Relaxed structures from a DFT study of a free-standing (110) film of 8 cation layers cut from polar orthorhombic (Pca21) HfO2; polar axis c, with 1 HF taken up on each face per 36 Å² cell

They can include metastable forms, forms that only their symmetry keeps from distorting, and reference structures, such as a clean host or a free molecule. Many lattices were held, and may come from another functional. Learned potentials proposed many of the starting structures, and made any amorphous part.

A film (2 F, 2 H, 16 Hf and 32 O atoms), relaxed in r2SCAN+rVV10:
52
Lattice="5.0381 0 0 0 7.2419 0 0 0 30.1" pbc="T T F"
F 1.719 2.946 7.024
H 2.984 1.409 7.755
O 2.967 0.755 8.467
O 0.009 5.306 8.547
Hf 1.247 3.643 8.781
O 2.438 5.34 8.791
Hf 1.205 6.944 9.04
O 0.425 1.675 9.176
O 2.996 3.176 9.8
Hf 3.766 5.146 10.288
Hf 3.789 1.452 10.428
O 0.429 3.97 10.711
O 5 6.827 10.693
O 2.479 7.037 10.701
O 5.013 1.736 12.123
O 3.01 4.635 12.144
O 2.499 1.891 12.259
Hf 1.24 0.054 12.428
Hf 1.231 3.546 12.522
O 0.529 5.487 13.023
O 3.061 6.99 13.462
Hf 3.748 1.695 13.956
Hf 3.744 5.18 14.076
O 5.007 3.359 14.231
O 0.542 0.641 14.319
O 2.489 3.484 14.357
O 5.007 5.527 15.745
O 3.06 1.128 15.783
O 2.488 5.652 15.87
Hf 1.225 3.831 16.025
Hf 1.23 0.074 16.146
O 0.54 2.022 16.639
O 3.049 3.524 17.077
Hf 3.75 5.465 17.579
Hf 3.759 1.715 17.674
O 5.018 7.121 17.842
O 2.494 0.033 17.98
O 0.492 4.377 17.958
O 4.996 1.974 19.401
O 2.48 2.184 19.41
O 2.949 5.039 19.391
Hf 1.269 0.317 19.674
Hf 1.247 3.865 19.814
O 0.475 5.835 20.3
O 2.945 0.094 20.924
Hf 3.723 2.067 21.063
O 4.957 3.67 21.311
Hf 3.766 5.367 21.321
O 0.448 1.014 21.635
O 2.527 3.706 21.557
H 0.462 0.359 22.347
F 4.244 6.068 23.076

A film (2 F, 2 H, 16 Hf and 32 O atoms), relaxed in r2SCAN+rVV10:
52
Lattice="5.0381 0 0 0 7.2419 0 0 0 30.2" pbc="T T F"
H 2.052 1.245 6.998
F 1.493 3.092 7.044
O 2.114 0.426 7.505
O 4.945 5.239 8.672
Hf 1.155 3.571 8.879
O 2.33 5.276 9.018
Hf 1.127 6.911 8.983
O 0.255 1.635 9.219
O 2.851 3.057 9.913
Hf 3.746 5.156 10.392
O 2.467 0.022 10.62
Hf 3.891 1.539 10.68
O 4.972 6.807 10.835
O 0.257 3.808 10.851
O 2.932 4.711 12.236
O 0.06 1.693 12.312
Hf 1.305 0.012 12.489
O 2.563 1.909 12.457
Hf 1.25 3.54 12.636
O 0.522 5.47 13.117
O 3.094 6.978 13.564
Hf 3.797 1.667 14.122
Hf 3.769 5.178 14.197
O 5.034 3.352 14.342
O 0.577 0.58 14.434
O 2.519 3.499 14.484
O 3.07 1.108 15.919
O 5.023 5.503 15.87
O 2.509 5.645 15.998
Hf 1.249 3.817 16.144
Hf 1.243 0.054 16.267
O 0.542 2.008 16.741
O 3.062 3.507 17.208
Hf 3.767 5.449 17.706
Hf 3.775 1.699 17.808
O 5.033 7.107 17.966
O 2.511 0.019 18.113
O 0.51 4.36 18.083
O 5.015 1.959 19.526
O 2.497 2.17 19.539
O 2.968 5.024 19.518
Hf 1.287 0.302 19.801
Hf 1.265 3.852 19.937
O 0.493 5.821 20.425
O 2.963 0.079 21.051
Hf 3.741 2.054 21.191
O 4.975 3.656 21.434
Hf 3.784 5.353 21.448
O 2.546 3.692 21.685
O 0.465 1.001 21.763
H 0.477 0.345 22.473
F 4.267 6.054 23.202
